Relaxed structures from a DFT study of the reaction Br* + H* → HBr(g) (recombinative desorption) at neighbouring atoms of two dimers in one row (Ge-Br and Ge-H) on otherwise clean Ge(001)-2×1

They can include metastable forms and reference structures, such as a clean host or a free molecule. Learned potentials proposed many of the starting structures, and made any amorphous part.

A slab (BrGe112H33), relaxed in r2SCAN+rVV10 with the first 64 atoms held:
146
Lattice="16.001 0 0 0 16.001 0 0 0 25" pbc="T T F"
H 2 0.829 6
H 6 0.829 6
H 10.001 0.829 6
H 14.001 0.829 6
H 2 3.171 6
H 6 3.171 6
H 10.001 3.171 6
H 14.001 3.171 6
H 2 4.829 6
H 6 4.829 6
H 10.001 4.829 6
H 14.001 4.829 6
H 2 7.171 6
H 6 7.171 6
H 10.001 7.171 6
H 14.001 7.171 6
H 2 8.83 6
H 6 8.83 6
H 10.001 8.83 6
H 14.001 8.83 6
H 2 11.172 6
H 6 11.172 6
H 10.001 11.172 6
H 14.001 11.172 6
H 2 12.83 6
H 6 12.83 6
H 10.001 12.83 6
H 14.001 12.83 6
H 2 15.172 6
H 6 15.172 6
H 10.001 15.172 6
H 14.001 15.172 6
Ge 2 2 7
Ge 6 2 7
Ge 10.001 2 7
Ge 14.001 2 7
Ge 2 6 7
Ge 6 6 7
Ge 10.001 6 7
Ge 14.001 6 7
Ge 2 10.001 7
Ge 6 10.001 7
Ge 10.001 10.001 7
Ge 14.001 10.001 7
Ge 2 14.001 7
Ge 6 14.001 7
Ge 10.001 14.001 7
Ge 14.001 14.001 7
Ge 0 2 8.414
Ge 4 2 8.414
Ge 8.001 2 8.414
Ge 12.001 2 8.414
Ge 0 6 8.414
Ge 4 6 8.414
Ge 8.001 6 8.414
Ge 12.001 6 8.414
Ge 0 10.001 8.414
Ge 4 10.001 8.414
Ge 8.001 10.001 8.414
Ge 12.001 10.001 8.414
Ge 0 14.001 8.414
Ge 4 14.001 8.414
Ge 8.001 14.001 8.414
Ge 12.001 14.001 8.414
Ge 7.942 0.001 9.83
Ge 12.011 0.004 9.827
Ge 15.936 0 9.824
Ge 4.053 3.997 9.815
Ge 7.981 4.002 9.821
Ge 12.063 4 9.821
Ge 15.988 3.999 9.82
Ge 4.013 8.001 9.824
Ge 7.943 8.002 9.821
Ge 12.023 8 9.82
Ge 15.94 8.002 9.823
Ge 4.063 12.003 9.82
Ge 7.992 11.996 9.834
Ge 12.059 11.998 9.828
Ge 15.991 12.003 9.823
Ge 4.017 15.999 9.829
Ge 2.028 3.999 11.144
Ge 10.028 3.989 11.138
Ge 1.969 8.002 11.146
Ge 9.981 8.017 11.135
Ge 2.035 12.005 11.144
Ge 1.966 15.998 11.144
Ge 10.039 12.009 11.169
Ge 9.972 15.99 11.156
Ge 6.016 3.982 11.313
Ge 14.033 3.991 11.321
Ge 5.976 8.011 11.323
Ge 13.974 8.008 11.33
Ge 6.022 12.017 11.325
Ge 14.033 12.015 11.321
Ge 5.975 15.986 11.338
Ge 13.967 15.998 11.329
Ge 1.997 1.999 12.531
Ge 10.004 2.005 12.542
Ge 1.997 6 12.532
Ge 10.001 6.01 12.5
Ge 1.998 10.004 12.532
Ge 1.997 14.002 12.541
Ge 9.976 9.982 12.553
Ge 9.97 14.008 12.555
Ge 5.952 5.989 12.748
Ge 5.989 1.993 12.79
Ge 13.998 1.997 12.791
Ge 14.018 5.993 12.769
Ge 5.977 10.015 12.778
Ge 14.007 10.018 12.782
Ge 6.025 13.997 12.82
Ge 13.977 14.005 12.797
Ge 8.048 5.966 14.045
Ge 8.072 1.822 14.133
Ge 0.084 1.867 14.127
Ge 3.904 2.123 14.128
Ge 11.913 2.118 14.137
Ge 11.923 5.847 14.082
Ge 3.901 5.867 14.134
Ge 0.087 6.127 14.126
Ge 0.087 9.88 14.123
Ge 3.905 10.139 14.133
Ge 8.065 10.1 14.09
Ge 11.928 10.227 14.121
Ge 3.919 13.866 14.13
Ge 11.89 13.863 14.137
Ge 0.072 14.132 14.126
Ge 8.122 14.05 14.147
Ge 9.018 3.914 14.938
Ge 0.984 3.995 14.913
Ge 3.014 8.006 14.912
Ge 11.236 8.036 14.875
Ge 0.981 12.009 14.916
Ge 3.01 15.991 14.915
Ge 10.988 15.99 14.906
Ge 8.748 8.017 15.192
Ge 8.811 12.039 15.39
Ge 3.375 3.993 15.747
Ge 11.412 4.008 15.745
Ge 0.618 8.004 15.736
Ge 0.618 15.998 15.742
Ge 8.61 15.956 15.726
Ge 3.371 12.006 15.751
Ge 11.359 12.026 15.793
H 8.09 11.995 16.752
Br 8.289 7.93 17.491

A slab (BrGe112H35), relaxed in r2SCAN+rVV10 with the first 64 atoms held:
148
Lattice="16.001 0 0 0 16.001 0 0 0 25" pbc="T T F"
H 2 0.829 6
H 6 0.829 6
H 10.001 0.829 6
H 14.001 0.829 6
H 2 3.171 6
H 6 3.171 6
H 10.001 3.171 6
H 14.001 3.171 6
H 2 4.829 6
H 6 4.829 6
H 10.001 4.829 6
H 14.001 4.829 6
H 2 7.171 6
H 6 7.171 6
H 10.001 7.171 6
H 14.001 7.171 6
H 2 8.83 6
H 6 8.83 6
H 10.001 8.83 6
H 14.001 8.83 6
H 2 11.172 6
H 6 11.172 6
H 10.001 11.172 6
H 14.001 11.172 6
H 2 12.83 6
H 6 12.83 6
H 10.001 12.83 6
H 14.001 12.83 6
H 2 15.172 6
H 6 15.172 6
H 10.001 15.172 6
H 14.001 15.172 6
Ge 2 2 7
Ge 6 2 7
Ge 10.001 2 7
Ge 14.001 2 7
Ge 2 6 7
Ge 6 6 7
Ge 10.001 6 7
Ge 14.001 6 7
Ge 2 10.001 7
Ge 6 10.001 7
Ge 10.001 10.001 7
Ge 14.001 10.001 7
Ge 2 14.001 7
Ge 6 14.001 7
Ge 10.001 14.001 7
Ge 14.001 14.001 7
Ge 0 2 8.414
Ge 4 2 8.414
Ge 8.001 2 8.414
Ge 12.001 2 8.414
Ge 0 6 8.414
Ge 4 6 8.414
Ge 8.001 6 8.414
Ge 12.001 6 8.414
Ge 0 10.001 8.414
Ge 4 10.001 8.414
Ge 8.001 10.001 8.414
Ge 12.001 10.001 8.414
Ge 0 14.001 8.414
Ge 4 14.001 8.414
Ge 8.001 14.001 8.414
Ge 12.001 14.001 8.414
Ge 4.059 0.001 9.822
Ge 7.987 0.004 9.823
Ge 12.058 0.001 9.827
Ge 15.981 0 9.828
Ge 4.018 4 9.827
Ge 7.943 3.999 9.826
Ge 12.014 3.996 9.822
Ge 15.943 3.999 9.821
Ge 4.06 7.999 9.823
Ge 7.98 7.999 9.819
Ge 12.049 8 9.824
Ge 15.985 8.001 9.826
Ge 4.014 12.001 9.825
Ge 7.953 12 9.822
Ge 12.022 12.002 9.819
Ge 15.941 12.002 9.823
Ge 2.029 0 11.144
Ge 1.971 4 11.145
Ge 9.976 4.001 11.148
Ge 2.03 8.001 11.146
Ge 10.015 8.004 11.143
Ge 1.97 12.001 11.147
Ge 9.986 11.999 11.141
Ge 10.026 0 11.15
Ge 6.028 0.007 11.322
Ge 5.976 4.004 11.334
Ge 13.975 3.992 11.32
Ge 6.027 7.993 11.328
Ge 14.018 8.006 11.324
Ge 5.981 11.999 11.319
Ge 13.976 12.009 11.328
Ge 14.022 15.994 11.338
Ge 2 2 12.534
Ge 9.999 2.002 12.548
Ge 2.001 6 12.535
Ge 9.968 5.999 12.515
Ge 2.001 10 12.539
Ge 10.005 10.001 12.508
Ge 2 14.003 12.535
Ge 10.036 14.002 12.514
Ge 5.998 2 12.793
Ge 14.004 2 12.793
Ge 6.01 5.997 12.802
Ge 14.02 5.995 12.769
Ge 5.991 10.003 12.778
Ge 14.006 10.005 12.784
Ge 5.987 14.003 12.772
Ge 13.983 14 12.81
Ge 3.912 1.873 14.129
Ge 11.921 1.855 14.145
Ge 0.089 2.127 14.13
Ge 8.079 2.149 14.146
Ge 0.09 5.87 14.132
Ge 8.113 5.877 14.116
Ge 11.912 6.015 14.063
Ge 3.916 6.133 14.129
Ge 3.916 9.869 14.134
Ge 8.109 10.024 14.055
Ge 11.889 10.009 14.067
Ge 0.085 10.13 14.131
Ge 0.083 13.869 14.128
Ge 8.098 13.978 14.065
Ge 3.912 14.133 14.131
Ge 11.876 14.09 14.125
Ge 9.039 0.051 14.939
Ge 10.96 3.948 14.947
Ge 3.015 4.005 14.916
Ge 0.989 8.001 14.917
Ge 3.018 12 14.916
Ge 0.987 15.996 14.916
Ge 8.735 7.972 15.25
Ge 11.238 8.007 15.323
Ge 8.789 11.997 15.339
Ge 11.282 12.026 15.32
Ge 3.379 0.004 15.746
Ge 0.624 3.997 15.745
Ge 0.626 12.001 15.743
Ge 11.421 15.972 15.741
Ge 8.574 4.023 15.763
Ge 3.384 7.998 15.752
H 11.75 7.983 16.771
H 8.216 12.013 16.763
H 11.783 11.988 16.774
Br 7.955 8.035 17.464

A slab (BrGe112H33), relaxed in r2SCAN+rVV10 with the first 64 atoms held:
146
Lattice="16.001 0 0 0 16.001 0 0 0 25" pbc="T T F"
H 2 0.829 6
H 6 0.829 6
H 10.001 0.829 6
H 14.001 0.829 6
H 2 3.171 6
H 6 3.171 6
H 10.001 3.171 6
H 14.001 3.171 6
H 2 4.829 6
H 6 4.829 6
H 10.001 4.829 6
H 14.001 4.829 6
H 2 7.171 6
H 6 7.171 6
H 10.001 7.171 6
H 14.001 7.171 6
H 2 8.83 6
H 6 8.83 6
H 10.001 8.83 6
H 14.001 8.83 6
H 2 11.172 6
H 6 11.172 6
H 10.001 11.172 6
H 14.001 11.172 6
H 2 12.83 6
H 6 12.83 6
H 10.001 12.83 6
H 14.001 12.83 6
H 2 15.172 6
H 6 15.172 6
H 10.001 15.172 6
H 14.001 15.172 6
Ge 2 2 7
Ge 6 2 7
Ge 10.001 2 7
Ge 14.001 2 7
Ge 2 6 7
Ge 6 6 7
Ge 10.001 6 7
Ge 14.001 6 7
Ge 2 10.001 7
Ge 6 10.001 7
Ge 10.001 10.001 7
Ge 14.001 10.001 7
Ge 2 14.001 7
Ge 6 14.001 7
Ge 10.001 14.001 7
Ge 14.001 14.001 7
Ge 0 2 8.414
Ge 4 2 8.414
Ge 8.001 2 8.414
Ge 12.001 2 8.414
Ge 0 6 8.414
Ge 4 6 8.414
Ge 8.001 6 8.414
Ge 12.001 6 8.414
Ge 0 10.001 8.414
Ge 4 10.001 8.414
Ge 8.001 10.001 8.414
Ge 12.001 10.001 8.414
Ge 0 14.001 8.414
Ge 4 14.001 8.414
Ge 8.001 14.001 8.414
Ge 12.001 14.001 8.414
Ge 4.055 0.002 9.818
Ge 7.982 -0.001 9.822
Ge 12.063 -0.001 9.822
Ge 15.987 0.002 9.821
Ge 4.014 4.001 9.828
Ge 7.94 4.001 9.829
Ge 12.012 3.996 9.826
Ge 15.936 4.001 9.825
Ge 4.063 7.998 9.821
Ge 7.991 8.003 9.831
Ge 12.061 8.001 9.826
Ge 15.991 7.999 9.825
Ge 4.012 12 9.824
Ge 7.944 12 9.822
Ge 12.024 12.002 9.818
Ge 15.941 12 9.823
Ge 2.028 0.002 11.144
Ge 10.029 0.003 11.141
Ge 1.965 4.003 11.146
Ge 2.035 7.999 11.146
Ge 1.969 11.997 11.147
Ge 9.984 11.984 11.133
Ge 9.973 4.003 11.153
Ge 10.038 7.989 11.16
Ge 6.019 0.014 11.318
Ge 14.031 0.009 11.324
Ge 5.971 4.013 11.335
Ge 13.967 4.005 11.33
Ge 6.025 7.989 11.327
Ge 14.032 7.992 11.324
Ge 5.974 11.994 11.323
Ge 13.974 11.997 11.328
Ge 1.995 2.001 12.534
Ge 10.001 1.991 12.542
Ge 1.998 6.002 12.541
Ge 9.972 5.989 12.548
Ge 1.998 9.998 12.539
Ge 9.979 10.01 12.533
Ge 1.996 14.002 12.529
Ge 10 13.987 12.506
Ge 5.989 2.007 12.788
Ge 13.997 2.006 12.79
Ge 6.013 6.004 12.814
Ge 13.98 6 12.798
Ge 5.976 9.993 12.778
Ge 14.001 9.991 12.782
Ge 5.96 14.01 12.76
Ge 14.015 14.008 12.776
Ge 3.905 1.879 14.129
Ge 11.91 1.897 14.135
Ge 0.081 2.134 14.13
Ge 8.07 2.176 14.133
Ge 0.074 5.872 14.126
Ge 8.111 5.92 14.13
Ge 3.916 6.139 14.136
Ge 11.892 6.152 14.139
Ge 11.915 9.807 14.115
Ge 3.908 9.863 14.14
Ge 8.076 9.958 14.074
Ge 0.081 10.122 14.126
Ge 0.089 13.874 14.126
Ge 8.058 14.005 14.059
Ge 3.898 14.134 14.133
Ge 11.921 14.162 14.095
Ge 0.982 0.005 14.915
Ge 9.009 0.078 14.931
Ge 3.009 4.012 14.916
Ge 10.983 4.026 14.909
Ge 0.983 7.995 14.918
Ge 3.011 11.996 14.913
Ge 11.201 11.985 14.896
Ge 8.836 7.967 15.305
Ge 8.731 11.988 15.275
Ge 3.373 0.008 15.746
Ge 11.401 0.01 15.742
Ge 0.617 4.005 15.742
Ge 8.602 4.041 15.739
Ge 0.618 11.998 15.738
Ge 3.376 7.998 15.762
Ge 11.374 7.995 15.798
H 8.393 12.03 16.771
Br 7.714 8.032 17.387
